Relaxed structures: amorphous Co46Fe29Y16B9

A learned potential made each cell by melting and quenching, and DFT then relaxed it at 0 K.

A cell of the glass, with its volume free (B9Co45Fe28Y16), relaxed in r2SCAN:
98
Lattice="11.0641 0 0 0 11.0641 0 0 0 11.0641" pbc="T T T"
Co 4.534 1.971 0.033
Fe 0.77 3.506 0.004
Fe 4.54 10.459 0.01
Y 1.255 9.22 0.326
Co 0.834 1.173 0.447
Fe 9.449 4.476 0.505
Co 3.74 8.25 0.484
Co 2.756 5.749 0.597
Co 7.82 2.028 0.661
Y 9.217 10.818 0.659
Co 2.861 3.296 1.037
Co 4.847 4.536 1.053
Co 6.907 5.865 1.192
Co 6.283 0.299 1.556
Y 9.639 7.272 1.681
Co 10.012 2.58 1.896
Co 0.771 4.893 1.868
Fe 5.637 2.58 2.142
Co 7.668 3.88 2.129
Co 4.46 6.822 2.118
Fe 1.996 7.027 2.335
Y 3.311 0.819 2.389
Co 7.654 9.111 2.41
Fe 5.259 9.447 2.41
Co 1.147 2.51 2.611
Co 2.825 9.208 2.588
Co 0.635 0.092 2.682
Co 2.956 4.671 2.843
Fe 8.009 1.496 2.933
Co 9.806 4.936 2.921
Fe 6.502 7.321 3.107
Fe 5.347 5.004 3.34
Co 0.427 8.88 3.347
Fe 9.515 10.432 3.318
B 7.28 10.672 3.401
Fe 7.739 5.42 3.914
Fe 0.41 6.346 3.963
Fe 5.725 0.803 4.06
B 4.152 10.058 4.149
Co 10.522 1.565 4.158
Fe 8.976 3.281 4.241
Co 4.057 8.046 4.197
Fe 6.581 3.135 4.322
B 1.968 7.928 4.306
Co 0.852 3.951 4.392
Fe 2.85 6.029 4.698
Fe 6.087 9.558 4.827
Co 2.216 9.919 4.782
Y 8.759 8.058 4.919
Co 1.603 1.193 5.062
Co 10.979 10.404 5.19
Y 3.664 3.319 5.263
Co 9.864 5.316 5.394
Co 3.949 0.389 5.569
Y 8.248 0.617 5.754
Y 5.593 6.633 5.919
Fe 0.453 8.118 5.861
Fe 10.435 3.119 6.137
Co 5.854 1.974 6.18
Co 2.7 7.805 6.306
Fe 1.177 5.242 6.415
Fe 4.424 9.365 6.641
B 5.751 11.037 6.681
Co 10.958 1.011 6.844
Y 7.657 4.204 6.809
B 3.063 5.937 6.876
Co 1.517 2.73 6.967
Co 6.988 9.238 6.968
Co 10.141 6.787 7.065
Co 9.736 9.651 7.137
Y 1.614 10.137 7.618
Co 7.974 7.372 7.748
Co 6.872 1.382 8.102
Fe 9.177 2.02 8.127
B 5.659 8.204 8.114
Fe 1.552 6.936 8.244
Y 4.026 1.312 8.286
Co 4.103 6.868 8.306
Y 10.465 4.586 8.715
Co 5.611 10.195 8.712
Fe 8.084 10.43 8.724
Co 6.306 6.284 8.802
Fe 10.307 0.196 9.097
Fe 0.998 1.894 9.084
Y 3.001 4.42 9.149
Fe 3.725 8.917 9.255
Y 9.945 8.123 9.392
B 8.213 1.293 9.759
B 2.75 7.072 10.002
Y 6.673 3.676 10.053
Co 2.561 0.137 10.165
Co 6.44 0.595 10.334
Co 8.124 6.07 10.26
Co 9.837 2.301 10.45
B 2.483 2.104 10.546
Co 4.782 6.281 10.557
Fe 0.78 6.127 10.68
Y 6.595 8.463 10.806

A cell of the glass, with its volume free (B9Co47Fe30Y16), relaxed in r2SCAN:
102
Lattice="11.2047 0 0 0 11.2047 0 0 0 11.2047" pbc="T T T"
Fe 11.04 1.694 0.004
Co 9.704 10.785 0.048
Co 5.73 1.549 0.131
B 7.481 2.944 0.101
Y 1.526 10.264 0.285
B 3.406 1.341 0.391
Co 6.011 4.248 0.389
Co 0.277 7.096 0.52
Co 2.098 5.22 0.632
B 4.014 9.229 0.583
Co 6.042 9.997 0.559
Co 1.907 2.793 0.765
Co 2.861 7.357 0.805
Fe 7.751 0.258 1.051
Fe 9.138 2.283 1.244
Co 8.07 8.851 1.322
Y 8.791 5.375 1.432
Y 5.767 7.236 1.379
Co 10.542 9.164 1.475
Fe 4.116 4.936 1.63
Fe 4.32 11.152 1.656
Fe 4.439 2.528 1.939
Co 10.312 0.37 2.087
B 6.086 0.937 2.068
Co 6.919 2.78 2.112
Fe 11.041 3.159 2.42
B 5.971 4.544 2.425
Co 0.478 5.795 2.433
Fe 1.361 8.245 2.413
Co 3.881 8.857 2.6
Fe 2.006 4.08 2.801
Fe 6.333 10.139 2.94
Y 2.005 1.029 2.953
Fe 2.944 6.458 3.111
Co 10.058 7.626 3.131
Fe 8.886 9.945 3.19
Fe 7.952 0.952 3.383
B 4.079 10.613 3.537
Co 8.946 3.121 3.584
Co 0.122 10.004 3.627
Co 5.269 5.956 3.726
Fe 5.204 1.09 3.888
Co 7.296 4.771 3.936
Fe 10.498 1.117 4.246
Fe 10.228 5.229 4.196
Co 2.466 9.547 4.341
Fe 0.725 7.466 4.47
Y 7.542 7.503 4.456
Co 6.746 2.658 4.67
Co 1.115 2.874 4.706
Y 4.065 3.755 4.697
B 10.412 3.153 4.906
Co 1.415 5.248 4.934
Co 7.092 10.727 5.139
Fe 4.998 9.857 5.159
Co 3.339 0.366 5.286
B 0.826 9.306 5.397
Co 1.005 0.05 5.71
Y 3.581 7.267 5.731
Fe 8.433 1.575 5.793
Co 8.912 3.993 5.92
Y 9.59 9.916 5.939
Fe 10.654 1.811 6.598
Co 0.084 4.093 6.634
Y 5.685 1.313 6.861
Y 6.52 4.818 6.86
Y 10.804 6.723 6.953
Y 2.178 2.248 7.165
Co 0.855 9.052 7.298
Fe 2.258 5.173 7.511
Y 6.584 8.935 7.483
Y 3.22 10.27 7.836
Co 8.077 0.127 7.893
Co 8.534 2.468 8.021
Co 2.305 7.519 8.15
Co 9.401 4.599 8.158
Co 8.223 6.625 8.152
Co 4.179 3.735 8.283
Co 9.366 8.63 8.551
B 0.267 4.756 8.675
Y 10.77 11.174 8.749
Co 11.065 2.803 8.894
Co 4.205 1.634 9.304
Co 6.101 0.075 9.437
Fe 6.318 2.946 9.383
Co 0.406 8.4 9.486
Co 1.991 3.981 9.608
Y 4.524 6.058 9.603
Fe 1.339 6.239 9.802
Fe 7.529 4.975 9.893
Co 10.004 6.067 9.908
Fe 5.302 8.953 9.92
Fe 1.938 1.592 9.985
Fe 7.89 9.884 9.978
Co 8.15 1.269 10.093
Co 3.025 8.459 10.055
Fe 7.434 7.457 10.172
Co 9.213 3.358 10.254
Co 4.012 10.889 10.528
Fe 3.938 3.387 10.828
Co 9.564 8.205 10.859
Fe 0.019 4.318 11.119

A cell of the glass, with its volume free (B9Co45Fe28Y16), relaxed in r2SCAN:
98
Lattice="11.0514 0 0 0 11.0514 0 0 0 11.0514" pbc="T T T"
B 2.663 6.955 0.044
Co 5.22 1.78 0.08
Co 8.654 5.735 0.183
Co 6.326 3.797 0.285
Co 8.393 7.979 0.494
Fe 0.753 10.314 0.533
Fe 9.95 0.911 0.551
Co 7.669 1.607 0.637
Co 1.195 1.838 0.683
Co 4.305 8.06 0.7
B 6.105 0.198 0.984
Co 8.062 10.334 1.029
Y 1.259 4.834 1.087
Co 1.787 8.082 1.445
Fe 6.054 9.256 1.511
Co 10.022 9.24 1.57
Y 6.314 6.405 1.733
Y 3.474 10.982 1.729
Co 10.431 2.837 1.868
Co 3.347 6.457 2.079
Y 4.123 3.567 2.241
Co 5.988 1.533 2.525
Y 9.928 6.461 2.618
Y 7.929 3.571 2.763
Co 3.91 8.451 3.148
Co 7.988 8.486 3.067
Y 9.226 0.233 3.482
Y 1.365 1.866 3.658
Co 10.813 4.154 3.8
Y 0.969 9.064 3.779
Co 5.857 7.714 4.086
Y 6.026 10.401 4.09
Co 4.243 1.325 4.325
Co 5.347 5.462 4.301
Co 7.648 6.288 4.446
Fe 5.69 3.155 4.489
Y 2.235 5.459 4.609
Fe 3.231 10.336 4.676
B 9.119 4.796 4.833
Co 9.528 8.021 4.848
Fe 9.648 2.662 5.147
Co 7.21 1.546 5.303
Co 10.575 5.997 5.441
Co 7.44 4.077 5.617
Co 0.156 0.702 5.739
Fe 3.6 3.116 5.716
Fe 2.545 1.004 6.186
Fe 0.919 7.638 6.247
Fe 10.377 9.589 6.229
Y 3.979 7.917 6.324
Co 1.041 3.138 6.408
Y 7.567 8.872 6.437
Fe 9.02 0.49 6.491
Fe 5.336 5.093 6.586
Co 8.276 6.159 6.616
Co 4.833 0.301 6.672
Fe 1.666 9.93 6.722
Fe 9.831 4.292 6.947
Fe 5.702 2.626 7.009
B 10.318 2.136 7.148
Co 8.231 2.513 7.27
Co 9.964 7.367 7.538
Fe 3.034 4.505 7.551
Co 0.839 5.721 7.611
Fe 6.973 0.485 7.725
Co 6.097 7.065 7.895
B 0.222 8.796 7.923
Fe 0.808 0.957 8.003
Co 7.214 4.624 8.011
Co 3.046 2.224 8.06
Co 2.046 7.944 8.353
Fe 5.618 9.585 8.359
Co 3.316 10.272 8.367
B 4.511 5.862 8.516
B 8.824 3.519 8.923
Fe 4.855 1.109 8.956
Co 9.626 1.605 9.075
Fe 5.034 3.848 9.084
Co 9.665 5.317 9.084
Fe 8.146 7.018 9.082
Co 1.005 10.032 9.149
Y 0.597 3.414 9.285
Y 9.215 9.995 9.308
Fe 7.068 2.393 9.43
Fe 2.503 5.833 9.362
Fe 4.223 7.76 9.384
B 0.244 0.667 10.036
Co 2.423 0.772 10.038
B 7.683 4.522 9.955
Co 6.158 5.931 9.98
Co 6.78 0.007 10.055
Y 0.047 7.48 10.331
Fe 6.52 8.438 10.303
Fe 3.243 3.01 10.502
Co 2.575 9.138 10.514
Co 4.671 10.225 10.486
Co 9.121 3.383 10.994
Fe 4.131 5.377 11.014

A cell of the glass, with its volume free (B9Co47Fe30Y16), relaxed in r2SCAN:
102
Lattice="11.2097 0 0 0 11.2097 0 0 0 11.2097" pbc="T T T"
Co 10.055 5.059 0.141
Co 1.248 5.361 0.131
Fe 11.121 7.944 0.164
Fe 1.031 0.782 0.38
Fe 4.672 7.243 0.44
Fe 0.106 3.102 0.825
Fe 8.849 8.364 0.863
Co 8.642 3.193 1.041
Co 3.1 11.171 1.212
Y 5.835 4.408 1.323
Co 3.167 5.645 1.293
Co 8.62 10.705 1.372
Co 6.845 7.108 1.601
B 1.701 4.276 1.814
Co 8.542 5.64 1.848
Y 5.802 9.872 1.865
Y 2.633 8.407 2.081
Fe 9.608 1.482 2.196
Co 4.497 1.425 2.38
Fe 6.987 1.443 2.476
Y 0.017 6.317 2.519
Y 0.023 10.336 2.516
Co 1.769 1.626 2.584
Co 4.705 6.629 2.747
Co 3.379 3.458 2.755
Fe 10.226 3.773 2.911
Fe 7.903 3.545 3.272
B 1.167 3.658 3.307
Co 2.491 5.478 3.614
Co 8.089 10.94 3.571
Co 2.952 11.017 3.63
Co 5.574 2.991 3.742
Y 8.738 8.286 3.712
Co 6.778 5.72 3.829
Co 6.21 7.979 4.045
Fe 11.186 2.056 4.234
Fe 9.063 5.419 4.337
Co 8.832 1.728 4.439
Fe 4.577 4.938 4.475
Co 1.457 7.425 4.546
B 1.891 9.447 4.46
Y 5.751 0.228 4.899
B 9.675 3.507 4.983
Fe 0.307 4.654 5.088
Co 11.147 9.057 5.148
Fe 1.041 0.088 5.209
Y 2.772 2.551 5.309
Y 4.009 7.944 5.345
Fe 9.773 10.942 5.308
Co 10.455 6.824 5.641
Co 2.536 5.35 5.95
Co 3.348 10.741 5.916
Y 7.152 3.457 5.974
Fe 7.633 6.656 5.998
Co 6.875 8.991 6.041
B 1.332 6.864 6.396
Co 9.414 4.812 6.615
Co 9.151 8.819 6.612
Fe 1.857 9.144 6.595
Y 10.752 2.315 7.224
Co 10.956 10.382 7.239
Y 4.907 5.563 7.383
Co 5.029 9.673 7.351
Co 0.493 5.338 7.51
Co 1.91 0.199 7.566
Co 0.153 8.018 7.561
Y 8.093 0.025 7.847
Fe 9.38 6.887 7.869
Y 4.589 1.584 8.115
Fe 2.44 3.994 8.093
Co 2.377 6.984 8.119
Co 7.498 5.525 8.2
Fe 7.07 8.13 8.302
Co 7.724 3.17 8.607
Fe 2.699 9.447 8.828
Co 9.624 4.774 8.905
Co 1.75 1.894 9.029
Fe 4.525 7.88 9.11
Fe 9.981 8.936 9.287
Co 5.681 3.95 9.449
B 1.838 5.524 9.371
B 0.971 8.339 9.407
Fe 0.216 11.073 9.393
Fe 5.615 10.209 9.504
Co 0.035 6.516 9.554
Fe 0.468 3.922 9.658
Co 3.044 0.184 10.037
Fe 6.19 6.239 10.015
B 0.057 1.929 10.076
Co 9.439 2.77 10.054
Fe 3.843 5.486 10.056
Fe 8.687 6.853 10.276
Fe 8.121 9.992 10.399
Co 7.837 4.564 10.512
Co 2.344 7.35 10.543
Y 6.802 1.465 10.84
Co 6.531 8.426 10.787
Co 3.935 9.401 10.943
Co 1.344 9.718 10.976
Co 9.878 0.764 11.081
Y 3.138 2.839 11.179
B 10.213 9.919 11.193
